Relaxed structures from a DFT study of the reaction O-Si(OEt)3* + H2O → O-Si(OH)(OEt)2* + EtOH (co-reactant's ligand exchange; following O-H* + Si(OEt)4 → O-Si(OEt)3* + EtOH; the grafted Si is bonded to one O of the surface) on amorphous InGaZnO4 with 6.9 OH per nm²

They can include metastable forms and reference structures, such as a clean host or a free molecule. Learned potentials proposed many of the starting structures, and made any amorphous part.

A slab (C4Ga12H24In12O58SiZn12), relaxed in r2SCAN+rVV10 with the first 49 atoms held:
123
Lattice="10.829 0 0 0.3179 10.7511 0 0 0 30" pbc="T T F"
H 6.159 1.301 6.038
H 9.985 6.903 6
O 6.706 1.677 6.732
H 1.832 8.44 6.737
O 10.09 6.826 6.95
O 8.868 9.608 7.05
H 6.772 5.285 7.134
O 2.513 8.651 7.381
H 3.297 10.146 7.561
Zn 3.717 7.121 7.902
Zn 6.086 3.032 8.03
O 6.423 4.947 7.963
O 2.601 5.678 8.016
In 7.698 0.346 8.124
Zn 0.766 6.134 8.088
Ga 9.493 8.29 8.071
O 3.888 10.652 8.162
O 5.386 7.717 8.442
O 4.489 2.702 9.114
O 0.259 7.92 9.051
O 1.716 3.176 9.243
Zn 1.709 9.127 9.236
Ga 4.83 9.322 9.173
O 7.258 2.042 9.269
In 2.622 1.39 9.402
H 9.552 5.044 9.396
O 10.501 5.272 9.447
O 8.415 7.617 9.45
O 6.345 10.305 9.376
In 3.377 4.463 9.578
In 6.727 6.307 9.645
O 9.246 10.39 9.787
O 0.994 0.127 9.881
O 3.435 8.628 10.243
In 5.629 1.426 10.6
O 8.09 4.944 10.619
O 4.987 5.459 10.582
Ga 10.218 0.599 10.681
O 9.913 2.411 10.734
Zn 8.079 2.971 10.749
In 10.23 7.105 10.838
In 7.68 9.351 10.783
In 0.573 3.853 10.89
O 3.678 0.929 11.12
O 2.184 5.177 11.183
Zn 4.381 7.154 11.381
O 6.286 7.765 11.385
O 6.467 2.804 11.964
Zn 2.419 8.978 11.968
O 0.559 8.506 11.888
O 6.583 0.076 11.967
O 1.542 2.362 12.118
O 10.399 5.537 12.209
Zn 5.674 4.572 12.296
Ga 8.681 4.975 12.439
O 9.969 0.341 12.524
O 8.759 8.315 12.471
Ga 2.898 1.194 12.865
O 3.309 7.32 12.906
Ga 7.101 7.532 13.065
Ga 10.276 9.338 13.1
O 8.906 3.298 13.203
O 7.182 5.711 13.213
In 2.324 5.423 13.28
O 3.053 10.11 13.317
In 10.751 2.179 13.442
In 6.556 1.269 13.593
O 4.275 4.607 13.674
O 4.458 1.651 13.875
Zn 4.106 8.624 14.146
O 6.014 8.458 14.198
O 1.624 1.327 14.451
O 0.979 4.067 14.521
Ga 4.741 3.232 14.775
O 1.371 6.582 14.838
O 10.797 9.595 14.849
O 7.481 0.006 14.993
O 6.614 2.941 15.017
Ga 8.414 3.382 15.018
Zn 1.872 10.285 15.173
H 1.879 7.281 15.297
O 9.752 2.128 15.449
O 9.142 4.976 15.518
Ga 6.997 9.214 15.567
Ga 0.226 5.368 15.738
O 2.938 8.721 15.742
Zn 9.236 0.326 15.758
O 8.299 7.945 15.762
In 1.488 2.556 16.086
O 3.615 3.16 16.274
Zn 10.233 8.462 16.336
H 3.461 8.913 16.529
Ga 8.53 6.336 16.645
H 3.684 3.932 16.849
H 4.317 6.571 16.797
O 5.788 9.459 16.906
O 1.422 0.675 17.025
O 10.366 6.681 16.968
O 0.958 4.271 17.187
O 9.918 10.098 17.401
H 0.651 0.442 17.562
H 3.043 5.786 17.749
O 7.338 5.675 17.787
C 4.079 6.138 17.772
H 4.761 5.302 17.947
H 0.447 4.303 18
H 9.132 9.975 17.958
H 6.792 6.359 18.204
Si 5.945 9.196 18.474
H 3.533 7.994 18.74
H 4.284 0.184 18.858
C 4.234 7.163 18.876
O 5.58 7.659 18.928
O 7.52 9.386 18.886
O 4.93 10.157 19.314
H 9.785 8.132 19.534
H 4.018 6.715 19.849
H 8.437 7.035 19.872
C 8.945 7.941 20.205
C 7.994 9.115 20.221
H 8.491 10.022 20.574
H 7.144 8.921 20.882
H 9.341 7.768 21.207
